Relaxed structures from a DFT study of interstitial Ta at the Lomer edge dislocation in Si (Fd-3m)

They can include metastable forms and reference structures, such as a clean host or a free molecule. Learned potentials proposed many of the starting structures, and made any amorphous part.

The defect in the dipole's cell (Si560Ta, charge +2, net moment 0.8 μB), relaxed in r2SCAN:
561
Lattice="19.118 -19.3038 -1.9265 19.1181 19.3038 1.9234 0 0 15.3992" pbc="T T T"
Si 19.249 -17.206 0.029
Si 17.428 -15.814 0.01
Si 21.254 -15.835 0.009
Si 15.895 -11.677 -0.001
Si 19.643 -11.717 0.011
Si 23.475 -11.724 0.003
Si 12.128 -11.557 -0.001
Si 25.45 -10.368 0.001
Si 10.196 -10.295 -0.001
Si 14.052 -10.291 -0.001
Si 17.785 -10.314 -0.001
Si 21.562 -10.33 0.003
Si 8.268 -6.476 0
Si 12.108 -6.474 -0.001
Si 15.817 -6.309 -0.001
Si 19.517 -6.192 -0.002
Si 23.375 -6.17 0
Si 27.302 -6.071 0.01
Si 31.241 -6.052 0.006
Si 10.189 -5.239 0
Si 6.486 -5.025 0.001
Si 13.892 -5.022 0
Si 17.57 -4.81 -0.002
Si 21.38 -4.803 -0.001
Si 25.26 -4.746 0.002
Si 33.279 -4.731 -0.007
Si 29.25 -4.623 0.026
Si 9.006 -1.246 0
Si 11.384 -1.246 0
Si 5.433 -0.764 0.002
Si 14.966 -0.762 -0.002
Si 1.584 -0.705 0.002
Si 18.836 -0.706 -0.002
Si 22.708 -0.667 -0.001
Si 36.09 -0.577 0.032
Si 26.644 -0.546 0.005
Si 18.863 -18.584 1.925
Si 17.593 -14.468 1.936
Si 21.413 -14.477 1.933
Si 19.546 -13.093 1.928
Si 23.409 -13.124 1.927
Si 15.827 -12.993 1.922
Si 10.19 -9.016 1.924
Si 14.046 -9.009 1.924
Si 17.778 -8.98 1.924
Si 21.549 -8.945 1.927
Si 25.437 -8.941 1.929
Si 29.3 -8.936 1.928
Si 8.26 -7.75 1.925
Si 12.123 -7.748 1.925
Si 15.891 -7.619 1.924
Si 19.622 -7.557 1.924
Si 23.464 -7.566 1.927
Si 27.357 -7.502 1.935
Si 10.189 -3.994 1.925
Si 6.582 -3.724 1.925
Si 13.797 -3.721 1.924
Si 17.376 -3.454 1.922
Si 21.202 -3.433 1.922
Si 25.146 -3.345 1.924
Si 33.459 -3.341 1.913
Si 29.27 -3.148 1.937
Si 8.502 -2.478 1.924
Si 11.878 -2.478 1.926
Si 4.99 -2.096 1.925
Si 15.393 -2.093 1.924
Si 19.191 -2.048 1.924
Si 23.046 -2.019 1.924
Si 31.517 -1.967 1.925
Si 35.576 -1.992 1.905
Si 27.04 -1.902 1.926
Si 7.949 1.898 1.926
Si 12.446 1.897 1.925
Si 3.957 2.029 1.929
Si 16.443 2.023 1.924
Si 20.302 2.054 1.924
Si 24.101 2.097 1.925
Si 31.016 2.43 1.91
Si 27.624 2.471 1.919
Si 10.197 3.114 1.925
Si 6.058 3.349 1.926
Si 14.341 3.345 1.925
Si 18.288 3.438 1.925
Si 22.117 3.46 1.925
Si 25.704 3.72 1.922
Si 32.91 3.724 1.913
Si 29.334 3.964 1.91
Si 8.258 7.483 1.925
Si 12.129 7.484 1.925
Si 16.033 7.573 1.924
Si 19.873 7.564 1.924
Si 23.609 7.621 1.923
Si 27.385 7.735 1.919
Si 10.19 8.925 1.926
Si 14.052 8.937 1.924
Si 17.949 8.961 1.923
Si 21.72 8.984 1.924
Si 25.461 9.002 1.922
Si 23.677 12.99 1.924
Si 19.972 13.11 1.926
Si 16.074 13.154 1.913
Si 18.095 14.488 1.942
Si 21.927 14.489 1.924
Si 34.546 2.146 1.977
Si 19.209 -17.242 3.848
Si 21.227 -15.859 3.847
Si 17.396 -15.841 3.847
Si 15.892 -11.68 3.848
Si 19.634 -11.726 3.848
Si 23.474 -11.725 3.849
Si 12.125 -11.562 3.848
Si 10.195 -10.297 3.849
Si 14.049 -10.295 3.848
Si 17.781 -10.317 3.848
Si 21.556 -10.337 3.848
Si 8.268 -6.475 3.85
Si 12.108 -6.473 3.849
Si 15.82 -6.306 3.848
Si 19.523 -6.189 3.847
Si 23.39 -6.162 3.848
Si 31.27 -6.037 3.845
Si 10.189 -5.239 3.85
Si 13.893 -5.021 3.849
Si 17.574 -4.809 3.847
Si 21.389 -4.802 3.847
Si 25.28 -4.74 3.849
Si 33.338 -4.738 3.843
Si 9 -1.245 3.849
Si 11.38 -1.244 3.85
Si 14.967 -0.762 3.848
Si 18.838 -0.706 3.848
Si 22.714 -0.666 3.848
Si 35.914 -0.66 3.845
Si 31.942 -0.566 3.829
Si 26.657 -0.549 3.849
Si 7.548 0.547 3.85
Si 12.836 0.547 3.849
Si 16.779 0.67 3.849
Si 20.655 0.712 3.849
Si 24.527 0.765 3.849
Si 28.117 1.239 3.845
Si 30.499 1.23 3.848
Si 10.196 4.574 3.85
Si 14.216 4.742 3.85
Si 18.106 4.808 3.849
Si 21.922 4.816 3.849
Si 25.607 5.019 3.847
Si 33.018 5.02 3.846
Si 29.323 5.216 3.837
Si 12.155 6.037 3.85
Si 16.107 6.17 3.849
Si 19.972 6.197 3.849
Si 23.681 6.309 3.849
Si 27.403 6.457 3.843
Si 31.234 6.468 3.846
Si 21.719 10.319 3.849
Si 25.456 10.285 3.848
Si 14.048 10.371 3.849
Si 17.945 10.357 3.844
Si 16.022 11.746 3.842
Si 23.612 11.675 3.849
Si 22.121 15.845 3.849
Si 18.291 15.883 3.846
Si 20.316 17.258 3.848
Si 25.449 -10.371 3.85
Si 27.334 -6.049 3.853
Si 6.487 -5.025 3.85
Si 29.293 -4.596 3.857
Si 5.415 -0.764 3.85
Si 1.549 -0.705 3.851
Si 3.611 0.673 3.85
Si 34.09 0.748 3.85
Si 6.177 4.745 3.851
Si 8.236 6.037 3.85
Si 19.874 11.742 3.85
Si 12.112 11.81 3.854
Si 18.863 -18.584 5.771
Si 17.592 -14.468 5.759
Si 21.412 -14.479 5.762
Si 19.545 -13.095 5.767
Si 23.407 -13.127 5.767
Si 15.826 -12.993 5.773
Si 10.19 -9.015 5.773
Si 14.047 -9.009 5.771
Si 17.78 -8.979 5.771
Si 21.552 -8.944 5.768
Si 25.443 -8.937 5.771
Si 29.31 -8.927 5.772
Si 8.26 -7.75 5.775
Si 12.124 -7.748 5.773
Si 15.892 -7.619 5.772
Si 19.624 -7.557 5.771
Si 23.469 -7.564 5.77
Si 27.366 -7.496 5.771
Si 10.188 -3.994 5.774
Si 6.58 -3.724 5.775
Si 13.797 -3.721 5.773
Si 17.378 -3.454 5.771
Si 21.206 -3.432 5.771
Si 25.155 -3.342 5.771
Si 33.462 -3.346 5.772
Si 29.3 -3.123 5.772
Si 8.501 -2.478 5.774
Si 11.876 -2.477 5.775
Si 4.987 -2.097 5.775
Si 15.394 -2.093 5.773
Si 19.193 -2.048 5.773
Si 23.051 -2.019 5.772
Si 35.569 -2.02 5.772
Si 27.051 -1.899 5.772
Si 31.56 -1.91 5.772
Si 7.943 1.896 5.774
Si 12.444 1.897 5.774
Si 3.946 2.025 5.774
Si 16.443 2.022 5.774
Si 20.302 2.054 5.773
Si 24.101 2.097 5.773
Si 34.523 2.097 5.771
Si 27.624 2.473 5.771
Si 31.005 2.463 5.772
Si 10.194 3.112 5.774
Si 6.05 3.345 5.773
Si 14.34 3.345 5.774
Si 18.288 3.438 5.774
Si 22.117 3.461 5.775
Si 25.703 3.719 5.772
Si 32.922 3.716 5.771
Si 29.319 3.981 5.771
Si 8.257 7.482 5.776
Si 12.13 7.484 5.774
Si 16.034 7.573 5.774
Si 19.872 7.567 5.772
Si 23.608 7.621 5.773
Si 27.387 7.729 5.772
Si 10.191 8.922 5.777
Si 14.054 8.937 5.774
Si 17.949 8.964 5.771
Si 21.72 8.985 5.775
Si 25.463 8.998 5.773
Si 23.679 12.99 5.773
Si 16.108 13.138 5.772
Si 19.972 13.115 5.771
Si 18.106 14.504 5.771
Si 21.928 14.487 5.773
Si 19.248 -17.206 7.667
Si 17.428 -15.815 7.685
Si 21.253 -15.836 7.687
Si 15.895 -11.677 7.695
Si 19.643 -11.717 7.683
Si 23.474 -11.727 7.69
Si 12.128 -11.558 7.696
Si 25.449 -10.372 7.691
Si 10.196 -10.295 7.699
Si 14.052 -10.291 7.696
Si 17.784 -10.315 7.695
Si 21.562 -10.331 7.689
Si 8.268 -6.475 7.699
Si 12.109 -6.473 7.698
Si 15.82 -6.308 7.696
Si 19.523 -6.19 7.695
Si 23.388 -6.165 7.694
Si 27.333 -6.05 7.69
Si 31.269 -6.038 7.699
Si 10.19 -5.239 7.699
Si 6.487 -5.025 7.699
Si 13.894 -5.021 7.698
Si 17.574 -4.81 7.696
Si 21.388 -4.803 7.695
Si 25.279 -4.742 7.694
Si 33.337 -4.738 7.701
Si 29.292 -4.596 7.686
Si 9 -1.245 7.699
Si 11.38 -1.244 7.7
Si 5.415 -0.765 7.699
Si 14.967 -0.762 7.697
Si 1.549 -0.706 7.698
Si 18.838 -0.706 7.697
Si 22.714 -0.666 7.696
Si 35.914 -0.66 7.697
Si 31.942 -0.566 7.714
Si 26.657 -0.549 7.694
Si 7.548 0.547 7.699
Si 12.836 0.547 7.699
Si 3.611 0.672 7.699
Si 16.779 0.67 7.699
Si 20.655 0.712 7.698
Si 34.089 0.748 7.692
Si 24.527 0.765 7.697
Si 28.117 1.239 7.698
Si 30.499 1.23 7.695
Si 10.196 4.573 7.698
Si 6.176 4.743 7.697
Si 14.216 4.742 7.699
Si 18.106 4.808 7.699
Si 21.921 4.817 7.698
Si 25.607 5.019 7.697
Si 33.017 5.019 7.696
Si 29.323 5.216 7.705
Si 8.235 6.034 7.697
Si 12.156 6.037 7.698
Si 16.107 6.171 7.699
Si 19.97 6.2 7.699
Si 23.681 6.309 7.698
Si 27.403 6.457 7.702
Si 31.234 6.467 7.697
Si 21.718 10.323 7.698
Si 25.456 10.285 7.697
Si 14.055 10.371 7.699
Si 17.952 10.351 7.699
Si 16.034 11.737 7.699
Si 19.873 11.748 7.699
Si 23.613 11.676 7.698
Si 12.13 11.822 7.698
Si 22.119 15.844 7.698
Si 18.293 15.871 7.698
Si 20.311 17.253 7.698
Si 18.968 -18.506 9.608
Si 21.424 -14.47 9.613
Si 17.625 -14.434 9.592
Si 19.569 -13.069 9.609
Si 23.417 -13.12 9.618
Si 15.834 -12.987 9.622
Si 10.191 -9.014 9.623
Si 14.048 -9.009 9.621
Si 17.78 -8.98 9.62
Si 21.548 -8.949 9.618
Si 25.435 -8.944 9.615
Si 29.3 -8.937 9.616
Si 8.26 -7.75 9.624
Si 12.124 -7.747 9.623
Si 15.892 -7.62 9.621
Si 19.623 -7.557 9.619
Si 23.463 -7.568 9.617
Si 27.356 -7.504 9.608
Si 10.189 -3.994 9.624
Si 6.582 -3.724 9.624
Si 13.797 -3.722 9.622
Si 17.376 -3.455 9.621
Si 21.202 -3.434 9.62
Si 25.145 -3.346 9.618
Si 33.459 -3.341 9.631
Si 29.269 -3.148 9.607
Si 8.502 -2.478 9.624
Si 11.878 -2.478 9.623
Si 4.99 -2.096 9.624
Si 15.394 -2.093 9.622
Si 19.19 -2.048 9.622
Si 23.046 -2.019 9.62
Si 31.517 -1.967 9.619
Si 35.576 -1.992 9.637
Si 27.04 -1.903 9.617
Si 7.949 1.897 9.622
Si 12.446 1.897 9.623
Si 3.957 2.028 9.62
Si 16.444 2.023 9.623
Si 20.302 2.054 9.622
Si 24.1 2.098 9.62
Si 34.546 2.144 9.566
Si 31.016 2.429 9.634
Si 27.623 2.472 9.623
Si 10.197 3.114 9.623
Si 6.057 3.348 9.622
Si 14.341 3.345 9.624
Si 18.288 3.438 9.624
Si 22.117 3.461 9.623
Si 25.704 3.72 9.623
Si 32.909 3.724 9.629
Si 29.334 3.963 9.633
Si 8.258 7.481 9.62
Si 12.13 7.484 9.623
Si 16.034 7.573 9.624
Si 19.872 7.566 9.626
Si 23.609 7.622 9.623
Si 27.385 7.735 9.624
Si 10.191 8.922 9.619
Si 14.054 8.937 9.623
Si 17.949 8.964 9.627
Si 21.72 8.985 9.623
Si 25.461 9.002 9.624
Si 23.679 12.99 9.623
Si 16.107 13.138 9.625
Si 19.972 13.115 9.626
Si 18.106 14.504 9.626
Si 21.928 14.488 9.623
Si 19.299 -17.192 11.547
Si 21.288 -15.824 11.547
Si 17.547 -15.726 11.547
Si 15.899 -11.675 11.547
Si 19.64 -11.72 11.547
Si 23.475 -11.725 11.546
Si 12.128 -11.556 11.547
Si 25.45 -10.369 11.545
Si 10.196 -10.293 11.549
Si 14.053 -10.292 11.547
Si 17.787 -10.312 11.547
Si 21.56 -10.333 11.546
Si 8.268 -6.475 11.549
Si 12.108 -6.474 11.548
Si 15.818 -6.309 11.546
Si 19.517 -6.193 11.545
Si 23.375 -6.171 11.543
Si 27.301 -6.072 11.533
Si 31.241 -6.052 11.538
Si 10.189 -5.239 11.549
Si 6.486 -5.025 11.549
Si 13.893 -5.022 11.548
Si 17.57 -4.81 11.546
Si 21.38 -4.804 11.545
Si 25.26 -4.746 11.54
Si 29.25 -4.625 11.517
Si 9.005 -1.247 11.548
Si 11.384 -1.246 11.549
Si 5.433 -0.764 11.547
Si 14.966 -0.762 11.547
Si 1.584 -0.705 11.546
Si 18.836 -0.706 11.546
Si 22.708 -0.667 11.544
Si 36.089 -0.579 11.51
Si 26.644 -0.546 11.537
Si 7.56 0.55 11.548
Si 12.837 0.547 11.548
Si 3.636 0.679 11.549
Si 16.778 0.671 11.548
Si 20.652 0.712 11.547
Si 24.52 0.765 11.544
Si 28.113 1.238 11.549
Si 10.199 4.574 11.548
Si 6.183 4.746 11.546
Si 14.217 4.742 11.549
Si 18.108 4.808 11.549
Si 21.925 4.815 11.549
Si 25.609 5.021 11.547
Si 8.24 6.038 11.546
Si 12.157 6.038 11.548
Si 16.108 6.17 11.549
Si 19.974 6.197 11.55
Si 23.682 6.31 11.548
Si 27.405 6.458 11.55
Si 31.238 6.474 11.546
Si 21.719 10.32 11.548
Si 25.454 10.288 11.548
Si 14.048 10.371 11.549
Si 19.874 11.743 11.547
Si 23.61 11.677 11.548
Si 12.112 11.809 11.542
Si 22.121 15.845 11.548
Si 20.316 17.258 11.548
Si 33.279 -4.731 11.551
Si 31.741 -0.754 11.624
Si 34.317 0.936 11.569
Si 30.496 1.187 11.558
Si 33.023 5.027 11.55
Si 29.328 5.221 11.551
Si 17.944 10.357 11.554
Si 16.022 11.746 11.556
Si 18.291 15.882 11.55
Si 18.969 -18.505 13.487
Si 21.424 -14.469 13.481
Si 17.625 -14.434 13.501
Si 19.569 -13.068 13.484
Si 23.417 -13.119 13.476
Si 15.834 -12.987 13.472
Si 10.19 -9.014 13.473
Si 14.047 -9.009 13.472
Si 17.78 -8.98 13.473
Si 21.548 -8.948 13.473
Si 25.437 -8.941 13.472
Si 29.301 -8.933 13.472
Si 8.259 -7.749 13.475
Si 12.124 -7.747 13.473
Si 15.892 -7.619 13.473
Si 19.623 -7.557 13.472
Si 23.463 -7.566 13.472
Si 27.358 -7.498 13.472
Si 10.193 -3.995 13.474
Si 6.59 -3.726 13.475
Si 13.797 -3.723 13.473
Si 17.37 -3.456 13.471
Si 21.184 -3.438 13.471
Si 25.091 -3.361 13.471
Si 33.197 -3.345 13.472
Si 29.048 -3.242 13.47
Si 8.508 -2.478 13.474
Si 11.88 -2.478 13.474
Si 5.006 -2.092 13.475
Si 15.391 -2.093 13.473
Si 31.201 -2.136 13.472
Si 19.181 -2.048 13.472
Si 23.019 -2.02 13.471
Si 26.952 -1.9 13.471
Si 35.888 -1.866 13.471
Ta 33.708 -0.678 13.473
Si 7.958 1.898 13.474
Si 12.448 1.897 13.473
Si 3.98 2.03 13.474
Si 16.446 2.023 13.473
Si 20.306 2.054 13.472
Si 24.11 2.096 13.472
Si 34.708 2.272 13.47
Si 31.041 2.419 13.472
Si 27.639 2.48 13.471
Si 10.202 3.114 13.473
Si 14.343 3.345 13.474
Si 6.071 3.351 13.473
Si 18.291 3.438 13.474
Si 22.124 3.459 13.474
Si 25.713 3.721 13.472
Si 32.938 3.717 13.471
Si 29.361 3.965 13.471
Si 8.258 7.483 13.473
Si 12.129 7.484 13.473
Si 16.033 7.573 13.474
Si 19.873 7.564 13.474
Si 23.608 7.622 13.473
Si 27.384 7.737 13.472
Si 10.19 8.924 13.472
Si 14.052 8.937 13.473
Si 17.949 8.961 13.475
Si 21.719 8.984 13.474
Si 25.46 9.003 13.473
Si 23.677 12.991 13.473
Si 19.972 13.11 13.472
Si 16.074 13.154 13.485
Si 18.095 14.488 13.455
Si 21.927 14.49 13.473
Si 31.741 -0.755 15.318
Si 7.56 0.55 15.399
Si 12.837 0.548 15.399
Si 3.637 0.679 15.4
Si 16.778 0.671 15.399
Si 20.652 0.712 15.398
Si 24.521 0.765 15.401
Si 34.319 0.939 15.373
Si 28.114 1.238 15.393
Si 30.497 1.187 15.385
Si 10.198 4.574 15.399
Si 6.183 4.746 15.4
Si 14.217 4.742 15.399
Si 18.107 4.808 15.399
Si 21.925 4.815 15.398
Si 25.609 5.02 15.397
Si 33.023 5.027 15.391
Si 29.328 5.221 15.391
Si 8.239 6.038 15.399
Si 12.156 6.038 15.399
Si 16.107 6.17 15.399
Si 19.973 6.196 15.399
Si 23.682 6.309 15.398
Si 27.405 6.458 15.394
Si 31.238 6.474 15.396
Si 21.717 10.321 15.398
Si 25.454 10.288 15.397
Si 14.046 10.371 15.398
Si 17.946 10.353 15.399
Si 16.024 11.739 15.398
Si 19.871 11.744 15.398
Si 23.61 11.677 15.398
Si 12.114 11.817 15.398
Si 18.372 15.808 15.398
Si 22.144 15.845 15.398
Si 20.342 17.258 15.398
